Relaxed structures from a DFT study of CH4 adsorbed on Ir(111), with a quarter layer of O in fcc hollows (2×2)

They can include metastable forms and reference structures, such as a clean host or a free molecule. Learned potentials proposed many of the starting structures, and made any amorphous part.

A slab (CH4Ir64O4), relaxed in r2SCAN+rVV10 with the first 32 atoms held:
73
Lattice="10.8437 0 0 -5.4218 9.3909 0 0 0 25" pbc="T T F"
Ir 0 1.565 5
Ir 2.711 1.565 5
Ir 5.422 1.565 5
Ir 8.133 1.565 5
Ir -1.355 3.913 5
Ir 1.355 3.913 5
Ir 4.066 3.913 5
Ir 6.777 3.913 5
Ir -2.711 6.261 5
Ir 0 6.261 5
Ir 2.711 6.261 5
Ir 5.422 6.261 5
Ir -4.066 8.608 5
Ir -1.355 8.608 5
Ir 1.355 8.608 5
Ir 4.066 8.608 5
Ir 1.355 0.783 7.213
Ir 4.066 0.783 7.213
Ir 6.777 0.783 7.213
Ir 9.488 0.783 7.213
Ir 0 3.13 7.213
Ir 2.711 3.13 7.213
Ir 5.422 3.13 7.213
Ir 8.133 3.13 7.213
Ir -1.355 5.478 7.213
Ir 1.355 5.478 7.213
Ir 4.066 5.478 7.213
Ir 6.777 5.478 7.213
Ir -2.711 7.826 7.213
Ir 0 7.826 7.213
Ir 2.711 7.826 7.213
Ir 5.422 7.826 7.213
Ir 1.359 2.345 9.398
Ir 4.07 2.35 9.382
Ir 6.781 2.345 9.396
Ir -1.351 2.35 9.382
Ir -2.703 4.691 9.38
Ir 0 4.69 9.382
Ir 2.719 4.691 9.378
Ir 5.423 4.691 9.383
Ir -4.062 7.044 9.383
Ir -1.351 7.041 9.396
Ir 1.36 7.045 9.388
Ir 4.069 7.042 9.396
Ir -5.413 9.386 9.379
Ir -2.711 9.387 9.382
Ir 0.009 9.386 9.383
Ir 2.711 9.386 9.388
Ir 0.059 1.599 11.633
Ir 2.649 1.601 11.634
Ir 5.481 1.605 11.628
Ir 8.071 1.606 11.63
Ir 1.356 3.845 11.633
Ir 6.778 3.846 11.632
Ir -1.353 3.912 11.56
Ir 4.068 3.912 11.559
Ir -2.654 6.293 11.632
Ir -0.068 6.292 11.63
Ir 2.776 6.29 11.628
Ir 5.362 6.295 11.634
Ir -1.361 8.537 11.629
Ir 4.073 8.538 11.629
Ir -4.065 8.608 11.559
Ir 1.357 8.608 11.581
O 4.069 0.781 12.828
O 9.484 0.781 12.829
O 1.355 5.484 12.828
O 6.777 5.478 12.832
H 1.36 8.252 13.75
H 5.876 0.08 14.699
H 7.668 0.105 14.688
C 1.358 8.869 14.674
H 1.374 8.157 15.499

A slab (CH4Ir64O4), relaxed in r2SCAN+rVV10 with the first 32 atoms held:
73
Lattice="10.8437 0 0 -5.4218 9.3909 0 0 0 25" pbc="T T F"
Ir 0 1.565 5
Ir 2.711 1.565 5
Ir 5.422 1.565 5
Ir 8.133 1.565 5
Ir -1.355 3.913 5
Ir 1.355 3.913 5
Ir 4.066 3.913 5
Ir 6.777 3.913 5
Ir -2.711 6.261 5
Ir 0 6.261 5
Ir 2.711 6.261 5
Ir 5.422 6.261 5
Ir -4.066 8.608 5
Ir -1.355 8.608 5
Ir 1.355 8.608 5
Ir 4.066 8.608 5
Ir 1.355 0.783 7.213
Ir 4.066 0.783 7.213
Ir 6.777 0.783 7.213
Ir 9.488 0.783 7.213
Ir 0 3.13 7.213
Ir 2.711 3.13 7.213
Ir 5.422 3.13 7.213
Ir 8.133 3.13 7.213
Ir -1.355 5.478 7.213
Ir 1.355 5.478 7.213
Ir 4.066 5.478 7.213
Ir 6.777 5.478 7.213
Ir -2.711 7.826 7.213
Ir 0 7.826 7.213
Ir 2.711 7.826 7.213
Ir 5.422 7.826 7.213
Ir 1.36 2.346 9.398
Ir 4.07 2.35 9.382
Ir 6.781 2.345 9.396
Ir -1.351 2.35 9.381
Ir -2.703 4.691 9.38
Ir 0 4.69 9.382
Ir 2.719 4.691 9.378
Ir 5.423 4.691 9.383
Ir -4.062 7.044 9.383
Ir -1.351 7.041 9.396
Ir 1.36 7.045 9.388
Ir 4.069 7.042 9.396
Ir -5.413 9.386 9.379
Ir -2.711 9.387 9.382
Ir 0.009 9.386 9.384
Ir 2.711 9.386 9.388
Ir 0.059 1.599 11.633
Ir 2.649 1.601 11.634
Ir 5.481 1.605 11.628
Ir 8.071 1.606 11.63
Ir 1.356 3.845 11.633
Ir 6.778 3.846 11.632
Ir -1.353 3.912 11.56
Ir 4.068 3.912 11.559
Ir -2.654 6.293 11.632
Ir -0.067 6.292 11.63
Ir 2.776 6.29 11.628
Ir 5.362 6.295 11.634
Ir -1.361 8.537 11.629
Ir 4.073 8.538 11.629
Ir -4.065 8.608 11.559
Ir 1.357 8.608 11.582
O 4.069 0.781 12.828
O 9.485 0.781 12.829
O 1.355 5.484 12.828
O 6.777 5.478 12.832
H 1.372 8.256 13.744
H 5.873 0.078 14.689
H 7.665 0.111 14.692
C 1.358 8.871 14.67
H 1.369 8.157 15.492

A slab (CH4Ir64O4), relaxed in r2SCAN+rVV10 with the first 32 atoms held:
73
Lattice="10.8437 0 0 -5.4218 9.3909 0 0 0 25" pbc="T T F"
Ir 0 1.565 5
Ir 2.711 1.565 5
Ir 5.422 1.565 5
Ir 8.133 1.565 5
Ir -1.355 3.913 5
Ir 1.355 3.913 5
Ir 4.066 3.913 5
Ir 6.777 3.913 5
Ir -2.711 6.261 5
Ir 0 6.261 5
Ir 2.711 6.261 5
Ir 5.422 6.261 5
Ir -4.066 8.608 5
Ir -1.355 8.608 5
Ir 1.355 8.608 5
Ir 4.066 8.608 5
Ir 1.355 0.783 7.213
Ir 4.066 0.783 7.213
Ir 6.777 0.783 7.213
Ir 9.488 0.783 7.213
Ir 0 3.13 7.213
Ir 2.711 3.13 7.213
Ir 5.422 3.13 7.213
Ir 8.133 3.13 7.213
Ir -1.355 5.478 7.213
Ir 1.355 5.478 7.213
Ir 4.066 5.478 7.213
Ir 6.777 5.478 7.213
Ir -2.711 7.826 7.213
Ir 0 7.826 7.213
Ir 2.711 7.826 7.213
Ir 5.422 7.826 7.213
Ir -1.351 2.35 9.388
Ir 1.358 2.346 9.397
Ir 4.071 2.349 9.383
Ir 6.782 2.346 9.396
Ir -2.702 4.691 9.383
Ir 0 4.691 9.388
Ir 2.719 4.691 9.378
Ir 5.422 4.691 9.382
Ir -4.063 7.045 9.382
Ir -1.352 7.04 9.396
Ir 1.36 7.046 9.381
Ir 4.07 7.041 9.398
Ir -5.413 9.386 9.379
Ir -2.71 9.387 9.383
Ir 0.008 9.386 9.38
Ir 2.711 9.386 9.381
Ir 0.064 1.595 11.629
Ir 2.651 1.6 11.634
Ir 5.48 1.598 11.632
Ir 8.066 1.598 11.63
Ir 1.363 3.842 11.628
Ir 6.772 3.842 11.628
Ir -1.354 3.912 11.581
Ir 4.068 3.912 11.559
Ir -2.652 6.301 11.629
Ir -0.061 6.303 11.63
Ir 2.77 6.294 11.633
Ir 5.36 6.296 11.634
Ir -1.355 8.543 11.632
Ir 4.066 8.54 11.633
Ir -4.065 8.607 11.559
Ir 1.358 8.607 11.559
O 4.066 0.783 12.832
O 9.488 0.786 12.828
O 1.351 5.476 12.828
O 6.78 5.477 12.828
H -1.049 4.092 13.75
H 9.188 2.693 14.69
C -1.573 3.777 14.677
H 8.289 4.244 14.706
H -0.951 4.128 15.499

A slab (CH4Ir64O4), relaxed in r2SCAN+rVV10 with the first 32 atoms held:
73
Lattice="10.8437 0 0 -5.4218 9.3909 0 0 0 25" pbc="T T F"
Ir 0 1.565 5
Ir 2.711 1.565 5
Ir 5.422 1.565 5
Ir 8.133 1.565 5
Ir -1.355 3.913 5
Ir 1.355 3.913 5
Ir 4.066 3.913 5
Ir 6.777 3.913 5
Ir -2.711 6.261 5
Ir 0 6.261 5
Ir 2.711 6.261 5
Ir 5.422 6.261 5
Ir -4.066 8.608 5
Ir -1.355 8.608 5
Ir 1.355 8.608 5
Ir 4.066 8.608 5
Ir 1.355 0.783 7.213
Ir 4.066 0.783 7.213
Ir 6.777 0.783 7.213
Ir 9.488 0.783 7.213
Ir 0 3.13 7.213
Ir 2.711 3.13 7.213
Ir 5.422 3.13 7.213
Ir 8.133 3.13 7.213
Ir -1.355 5.478 7.213
Ir 1.355 5.478 7.213
Ir 4.066 5.478 7.213
Ir 6.777 5.478 7.213
Ir -2.711 7.826 7.213
Ir 0 7.826 7.213
Ir 2.711 7.826 7.213
Ir 5.422 7.826 7.213
Ir 1.36 2.345 9.398
Ir 4.07 2.35 9.382
Ir 6.781 2.345 9.396
Ir -1.351 2.35 9.382
Ir -2.703 4.691 9.38
Ir 0 4.69 9.382
Ir 2.719 4.69 9.378
Ir 5.423 4.691 9.383
Ir -4.062 7.044 9.383
Ir -1.351 7.041 9.396
Ir 1.359 7.045 9.388
Ir 4.069 7.041 9.396
Ir -5.413 9.386 9.378
Ir -2.711 9.387 9.382
Ir 0.009 9.386 9.384
Ir 2.711 9.387 9.388
Ir 0.06 1.599 11.633
Ir 2.65 1.601 11.635
Ir 5.481 1.607 11.629
Ir 8.071 1.607 11.631
Ir 1.356 3.845 11.633
Ir 6.778 3.847 11.632
Ir -1.353 3.912 11.56
Ir 4.068 3.912 11.559
Ir -2.654 6.293 11.632
Ir -0.067 6.293 11.631
Ir 2.775 6.291 11.628
Ir 5.361 6.295 11.635
Ir -1.362 8.537 11.629
Ir 4.072 8.538 11.628
Ir -4.065 8.608 11.559
Ir 1.357 8.608 11.581
O 4.071 0.78 12.828
O 9.485 0.781 12.828
O 1.355 5.482 12.829
O 6.777 5.478 12.832
H 1.053 8.748 13.753
H 1.723 7.391 14.709
C 1.608 8.471 14.675
H 2.574 8.968 14.675
H 0.992 8.823 15.502

A slab (CH4Ir64O4), relaxed in rev-vdW-DF2 with the first 32 atoms held:
73
Lattice="10.9141 0 0 -5.4571 9.4519 0 0 0 25.1625" pbc="T T F"
Ir 0 1.575 5.032
Ir 2.729 1.575 5.032
Ir 5.457 1.575 5.032
Ir 8.186 1.575 5.032
Ir -1.364 3.938 5.032
Ir 1.364 3.938 5.032
Ir 4.092 3.938 5.032
Ir 6.821 3.938 5.032
Ir -2.729 6.302 5.032
Ir 0 6.302 5.032
Ir 2.729 6.302 5.032
Ir 5.457 6.302 5.032
Ir -4.092 8.664 5.032
Ir -1.364 8.664 5.032
Ir 1.364 8.664 5.032
Ir 4.092 8.664 5.032
Ir 1.364 0.788 7.26
Ir 4.092 0.788 7.26
Ir 6.821 0.788 7.26
Ir 9.55 0.788 7.26
Ir 0 3.15 7.26
Ir 2.729 3.15 7.26
Ir 5.457 3.15 7.26
Ir 8.186 3.15 7.26
Ir -1.364 5.514 7.26
Ir 1.364 5.514 7.26
Ir 4.092 5.514 7.26
Ir 6.821 5.514 7.26
Ir -2.729 7.877 7.26
Ir 0 7.877 7.26
Ir 2.729 7.877 7.26
Ir 5.457 7.877 7.26
Ir -1.361 2.365 9.444
Ir 4.096 2.364 9.444
Ir -2.722 4.722 9.441
Ir 0.001 4.722 9.444
Ir 2.735 4.722 9.44
Ir 5.458 4.723 9.445
Ir -4.089 7.09 9.445
Ir 1.368 7.09 9.447
Ir -5.45 9.448 9.441
Ir -2.728 9.449 9.444
Ir 0.007 9.448 9.444
Ir 2.729 9.449 9.448
Ir 1.368 2.361 9.466
Ir 6.825 2.361 9.464
Ir -1.361 7.087 9.463
Ir 4.096 7.088 9.463
Ir -1.362 3.937 11.635
Ir 4.094 3.938 11.634
Ir -4.092 8.664 11.634
Ir 1.365 8.664 11.649
Ir 0.054 1.607 11.706
Ir 2.672 1.608 11.709
Ir 5.511 1.612 11.703
Ir 8.129 1.613 11.705
Ir 1.364 3.876 11.706
Ir 6.821 3.877 11.705
Ir -2.675 6.332 11.705
Ir -0.061 6.332 11.705
Ir 2.786 6.33 11.701
Ir 5.401 6.334 11.708
Ir -1.369 8.6 11.703
Ir 4.097 8.601 11.701
O 4.096 0.786 12.923
O 9.546 0.786 12.924
O 1.364 5.519 12.924
O 6.821 5.514 12.925
H 1.186 8.76 13.904
C 1.603 8.537 14.915
H 1.695 7.451 15.023
H 2.581 9.023 15.006
H 0.895 8.944 15.647

A slab (CH4Ir64O4), relaxed in vdW-DF2 with the first 32 atoms held:
73
Lattice="11.2731 0 0 -5.6365 9.7628 0 0 0 25.99" pbc="T T F"
Ir 0 1.627 5.198
Ir 2.818 1.627 5.198
Ir 5.637 1.627 5.198
Ir 8.455 1.627 5.198
Ir -1.409 4.068 5.198
Ir 1.409 4.068 5.198
Ir 4.227 4.068 5.198
Ir 7.045 4.068 5.198
Ir -2.818 6.509 5.198
Ir 0 6.509 5.198
Ir 2.818 6.509 5.198
Ir 5.637 6.509 5.198
Ir -4.227 8.949 5.198
Ir -1.409 8.949 5.198
Ir 1.409 8.949 5.198
Ir 4.227 8.949 5.198
Ir 1.409 0.814 7.499
Ir 4.227 0.814 7.499
Ir 7.045 0.814 7.499
Ir 9.864 0.814 7.499
Ir 0 3.254 7.499
Ir 2.818 3.254 7.499
Ir 5.637 3.254 7.499
Ir 8.455 3.254 7.499
Ir -1.409 5.695 7.499
Ir 1.409 5.695 7.499
Ir 4.227 5.695 7.499
Ir 7.045 5.695 7.499
Ir -2.818 8.136 7.499
Ir 0 8.136 7.499
Ir 2.818 8.136 7.499
Ir 5.637 8.136 7.499
Ir -1.407 2.441 9.746
Ir 4.229 2.441 9.746
Ir -2.811 4.877 9.741
Ir 0.001 4.879 9.746
Ir 2.826 4.876 9.741
Ir 5.637 4.879 9.746
Ir -4.225 7.322 9.746
Ir 1.411 7.322 9.746
Ir -5.629 9.758 9.741
Ir -2.818 9.761 9.746
Ir 0.007 9.758 9.741
Ir 2.819 9.761 9.746
Ir 1.409 2.441 9.771
Ir 7.046 2.441 9.769
Ir -1.409 7.322 9.769
Ir 4.227 7.322 9.768
Ir -1.407 4.066 12.005
Ir 4.229 4.066 12.005
Ir -4.225 8.948 12.005
Ir 1.41 8.948 12.005
Ir 0.093 1.681 12.113
Ir 2.716 1.686 12.114
Ir 5.731 1.683 12.11
Ir 8.353 1.687 12.112
Ir 1.409 3.96 12.113
Ir 7.045 3.96 12.111
Ir -2.725 6.563 12.111
Ir -0.103 6.566 12.112
Ir 2.913 6.562 12.108
Ir 5.534 6.567 12.113
Ir -1.411 8.839 12.11
Ir 4.228 8.84 12.108
O 4.227 0.813 13.241
O 9.859 0.812 13.244
O 1.408 5.699 13.243
O 7.043 5.696 13.242
H 1.093 9.104 14.985
H 1.902 7.591 15.467
H 2.806 9.129 15.477
C 1.837 8.663 15.654
H 1.528 8.837 16.685
